Relaxed structures from a DFT study of the aqueous oxidation of the Si-Si bond of SiH2(OH)-Si(SiH3)3 (a cluster model of silicon) by H2O2; 3 further explicit waters, multistep oxidation

They can include metastable forms and fragments. Learned potentials proposed many of the starting structures.

The reactants' complex (20 H, 6 O and 5 Si atoms, singlet), relaxed in B3LYP-D4 in a continuum of water:
31
pbc="F F F"
O 1.166 -0.389 -0.642
Si 0.389 -1.787 -0.171
Si -1.661 -1.253 0.842
Si -3.237 -0.648 -0.786
Si -1.301 0.582 2.257
Si -2.46 -3.085 2.068
O 2.053 3.17 -0.832
O 3.28 3.013 -1.574
O 0.013 1.623 -1.869
O 3.324 0.388 -2.217
O 2.365 1.388 1.143
H 0.632 0.33 -1.103
H 0.188 -2.69 -1.336
H 1.304 -2.454 0.787
H -4.562 -0.403 -0.158
H -2.813 0.596 -1.483
H -3.387 -1.728 -1.797
H -0.88 1.764 1.46
H -2.549 0.93 2.988
H -0.242 0.279 3.254
H -1.488 -3.463 3.129
H -3.756 -2.746 2.712
H -2.668 -4.258 1.179
H 2.208 2.611 -0.017
H 3.258 2.057 -1.867
H 0.676 2.289 -1.566
H -0.832 1.899 -1.48
H 2.612 -0.022 -1.675
H 3.079 0.198 -3.135
H 1.998 0.656 0.598
H 3.294 1.153 1.289

The products' complex (20 H, 6 O and 5 Si atoms, singlet), relaxed in B3LYP-D4 in a continuum of water:
31
pbc="F F F"
O 0.227 -1.788 1.811
Si 0.748 -0.255 2.047
Si 1.563 0.56 -0.828
Si 1.622 -1.648 -1.641
Si 0.486 1.944 -2.394
Si 3.759 1.337 -0.497
O 0.733 0.61 0.634
O -2.394 -2.018 1.259
O -3.239 0.297 2.374
O -2.528 -0.751 -1.202
O -1.988 1.539 0.253
H -2.786 -1.252 1.759
H -0.126 0.488 2.978
H 2.138 -0.36 2.534
H 2.293 -1.654 -2.968
H 2.374 -2.543 -0.723
H 0.243 -2.183 -1.803
H 1.391 2.067 -3.568
H 0.244 3.298 -1.831
H -0.806 1.37 -2.85
H 4.492 1.289 -1.79
H 3.754 2.74 -0.001
H 4.478 0.491 0.492
H -0.737 -1.941 1.613
H -2.886 -2.807 1.533
H -2.793 0.843 1.678
H -2.759 0.492 3.193
H -1.783 -1.025 -1.759
H -2.486 -1.339 -0.413
H -1.044 1.415 0.464
H -2.186 0.784 -0.353

An intermediate (20 H, 6 O and 5 Si atoms, singlet), relaxed in B3LYP-D4 in a continuum of water:
31
pbc="F F F"
O -1.037 2.509 0.71
Si -0.067 1.998 -0.623
Si 1.296 0.058 -0.698
Si 0.669 -1.696 -2.118
Si 3.384 0.828 -1.444
Si 1.701 -0.724 1.472
O -2.783 1.536 -1.143
O -1.511 0.823 -1.012
O -1.774 0.703 2.605
O -2.359 -0.844 0.653
O -1.459 -3.283 0.823
H -0.664 3.277 1.167
H 1.13 2.853 -0.157
H -0.299 2.701 -1.919
H 1.649 -2.818 -2.077
H 0.615 -1.204 -3.522
H -0.667 -2.253 -1.785
H 4.069 1.63 -0.394
H 4.287 -0.3 -1.807
H 3.24 1.691 -2.649
H 1.958 0.424 2.384
H 2.898 -1.61 1.516
H 0.555 -1.494 2.024
H -2.784 2.083 -0.332
H -1.931 -0.236 -0.092
H -1.509 1.432 1.986
H -2.544 1.039 3.09
H -1.939 -1.765 0.691
H -2.17 -0.338 1.523
H -0.56 -3.334 1.186
H -1.393 -3.687 -0.058

An intermediate (20 H, 6 O and 5 Si atoms, singlet), relaxed in B3LYP-D4 in a continuum of water:
31
pbc="F F F"
O 0.11 0.64 2.612
Si 0.015 -1.194 1.135
Si 1.286 0.109 -0.355
Si 1.773 -1.096 -2.309
Si 0.29 2.136 -0.98
Si 3.335 0.584 0.684
O -0.197 -2.509 -0.009
O -0.936 -3.592 0.633
O -2.222 -1.393 -1.633
O -2.128 1.967 1.917
O -3.402 0.587 -0.086
H -0.669 1.216 2.38
H -1.392 -0.898 1.457
H 0.771 -1.84 2.228
H 0.541 -1.395 -3.086
H 2.677 -0.292 -3.177
H 2.458 -2.377 -1.994
H 1.152 2.788 -2.001
H 0.16 3.06 0.176
H -1.053 1.919 -1.575
H 3.118 1.33 1.954
H 4.064 -0.673 1.002
H 4.193 1.413 -0.204
H 0.872 1.234 2.688
H -0.245 -4.272 0.733
H -1.505 -1.867 -1.158
H -1.79 -1.027 -2.42
H -2.55 1.482 1.164
H -1.973 2.864 1.586
H -3.811 1.188 -0.726
H -2.941 -0.093 -0.636
